Relaxed surfaces of Pt4Ge2GaAl (Pm)

Miller indices refer to the conventional cell with roughly a = 5.6 Å, b = 3.6 Å, c = 6.2 Å, beta = 90.2°. A slab's termination, or an adsorbate's site, needn't be the most stable one. Unless it was free, the lattice is the bulk crystal's, which may come from another functional.

A (011) slab with O added as an adsorbate (Al6Ga6Ge12OPt24), relaxed in RPBE with the first 24 atoms held:
49
Lattice="5.7197 7.3505 0 -5.7501 7.3505 0 0 0 22.7025" pbc="T T F"
Ge -1.066 4.215 5.928
Ge -1.082 11.566 5.928
Ge -1.857 7.887 5.968
Ge 3.877 7.887 5.968
Pt 0.027 2.1 6.815
Pt -2.942 5.722 6.821
Pt 2.793 5.722 6.821
Pt 0.011 9.451 6.815
Pt -0.081 6.28 7.022
Pt -2.85 10.007 7.005
Pt 2.885 10.007 7.005
Pt -0.096 13.63 7.022
Al 1.071 4.187 7.935
Ga -4.001 7.876 7.92
Ga 1.733 7.876 7.92
Al 1.056 11.537 7.935
Ge -1.043 2.323 9.049
Ge -1.864 5.994 9.047
Ge 3.871 5.994 9.047
Ge -1.059 9.674 9.049
Pt -0.001 0.165 9.927
Pt -2.909 3.806 9.907
Pt 2.826 3.806 9.907
Pt -0.016 7.516 9.927
Pt -2.848 8.105 10.145
Pt -0.048 4.377 10.193
Pt 2.86 8.108 10.185
Pt -0.051 11.743 10.182
Al 1.146 2.267 11.105
Ga -3.983 5.98 11.089
Ga 1.682 5.986 11.075
Al 1.019 9.576 11.08
Ge 4.534 7.809 12.216
Ge -1.832 4.174 12.261
Ge -1.922 11.459 12.285
Pt -0.077 5.812 13.004
Pt 2.727 9.336 13.114
Pt -0.053 13.031 13.056
Pt -0.087 2.551 13.235
Pt -0.18 9.896 13.203
Pt 2.831 6.29 13.317
Pt -2.932 6.24 13.439
Pt -3.012 9.393 13.394
Al -4.82 7.765 13.939
Ga 1.654 11.419 13.994
Ga 1.594 4.24 14.082
Ge -1.204 7.808 14.179
Al 1.294 7.835 14.453
O -0.035 7.841 15.631

A (001) slab with O added as an adsorbate (Al4Ga4Ge8OPt16), relaxed in RPBE with the first 16 atoms held:
33
Lattice="3.6816 5.7349 0 -3.6816 5.7349 0 0 0 25.9137" pbc="T T F"
Ge -1.841 3.948 5.912
Ge 1.841 3.948 5.912
Pt 0 5.696 6.76
Pt 0 11.431 6.76
Pt 0 2.828 7.225
Pt 0 8.563 7.225
Al -1.841 6.841 8.003
Al 1.841 6.841 8.003
Ge 0 4.631 9.059
Ge 0 10.366 9.059
Pt -1.841 2.874 9.769
Pt 1.841 2.874 9.769
Pt -1.841 5.734 10.464
Pt 1.841 5.734 10.464
Ga 0 1.775 11.192
Ga 0 7.509 11.192
Ge 1.841 3.916 12.21
Ge -1.841 4.004 12.264
Pt 0.161 5.764 13.133
Pt 3.52 5.764 13.133
Pt -0.022 2.897 13.622
Pt 0.022 8.632 13.622
Al -1.841 6.817 14.232
Al 1.841 7.07 14.575
Ge 0.032 4.657 15.561
Ge -0.032 10.391 15.561
Pt 1.841 2.977 15.903
Pt -1.841 2.99 16.614
Pt -1.841 5.845 16.554
Pt 1.841 5.976 16.786
Ga 0.3 1.958 17.74
Ga -0.3 7.692 17.74
O -1.841 7.678 18.871
